Relaxed structures: Fm-3m TiN(100) on I4/mmm Sr2TiO4(001)

8 cells of TiN(100) on 5 of Sr2TiO4(001), with [010] along [2-10]; the film is strained by +2.5% and +2.5% in the plane and −0.8% along its normal. The learned potential PET-MAD placed the film on the substrate, for up to three pairs of terminations. DFT then relaxed up to 6 Å on each side of the interface, with the rest of the substrate held and the rest of the film rigid, and the same atoms of each slab alone.

The strained slab of Fm-3m TiN(100) alone (48 N and 48 Ti atoms), relaxed in r2SCAN+rVV10:
96
Lattice="3.8813 7.7626 0 -7.7626 3.8813 0 0 0 24" pbc="T T F"
N 0.507 1.438 6.75
N -4.325 6.296 6.75
N -3.36 3.402 6.75
N -0.469 4.366 6.75
N 2.462 5.343 6.75
N -1.433 7.26 6.75
N 1.497 8.236 6.75
N -2.409 10.188 6.75
Ti -1.426 2.421 6.899
Ti 1.485 3.389 6.882
Ti -5.307 4.361 6.898
Ti -2.397 5.33 6.914
Ti 0.514 6.3 6.898
Ti 3.426 7.272 6.913
Ti -3.367 8.241 6.899
Ti -0.456 9.213 6.882
Ti 0.548 1.511 8.895
N -1.426 2.42 8.853
Ti -3.401 3.326 8.895
N 1.485 3.39 8.853
Ti -0.39 4.332 8.895
N -5.307 4.361 8.854
N -2.397 5.331 8.851
Ti 2.42 5.269 8.895
Ti -4.402 6.331 8.895
N 0.514 6.301 8.854
Ti -1.39 7.334 8.895
N 3.426 7.272 8.851
N -3.367 8.242 8.853
Ti 1.419 8.27 8.895
N -0.456 9.212 8.853
Ti -2.332 10.152 8.895
Ti -1.425 2.421 10.942
Ti 1.486 3.389 10.936
Ti -5.306 4.361 10.94
Ti 0.514 6.3 10.94
Ti -3.367 8.241 10.942
Ti -0.456 9.213 10.936
N 0.507 1.439 10.979
N -3.36 3.4 10.978
N -0.468 4.365 10.978
Ti -2.397 5.33 10.953
N 2.462 5.341 10.978
N -4.325 6.297 10.979
N -1.433 7.261 10.978
Ti 3.427 7.272 10.953
N 1.497 8.237 10.978
N -2.408 10.187 10.978
N -1.424 2.42 13.035
N 1.487 3.39 13.035
N -5.305 4.36 13.035
N -2.394 5.331 13.035
N 0.517 6.301 13.035
N 3.428 7.271 13.035
N -3.365 8.242 13.035
N -0.454 9.212 13.035
Ti 0.513 1.449 13.059
Ti -3.368 3.39 13.059
Ti -0.457 4.36 13.059
Ti 2.454 5.331 13.059
Ti -4.338 6.301 13.059
Ti -1.427 7.271 13.059
Ti 1.484 8.242 13.059
Ti -2.398 10.182 13.059
N 0.516 1.449 15.145
Ti -1.426 2.418 15.125
N -3.365 3.389 15.145
Ti 1.485 3.389 15.125
Ti -5.307 4.359 15.125
N -0.454 4.36 15.145
Ti -2.396 5.329 15.125
N 2.457 5.33 15.145
N -4.335 6.3 15.145
Ti 0.515 6.3 15.125
N -1.424 7.271 15.145
Ti 3.426 7.27 15.125
Ti -3.366 8.24 15.125
N 1.487 8.241 15.145
Ti -0.455 9.21 15.125
N -2.395 10.182 15.145
Ti 0.517 1.447 17.102
Ti -3.364 3.388 17.102
Ti -0.453 4.358 17.102
Ti 2.458 5.329 17.102
Ti -4.335 6.299 17.102
Ti -1.424 7.269 17.102
Ti 1.487 8.24 17.102
Ti -2.394 10.18 17.102
N -1.422 2.421 17.26
N 1.489 3.391 17.26
N -5.303 4.361 17.26
N -2.392 5.331 17.26
N 0.519 6.302 17.26
N 3.43 7.272 17.26
N -3.362 8.242 17.26
N -0.451 9.213 17.26
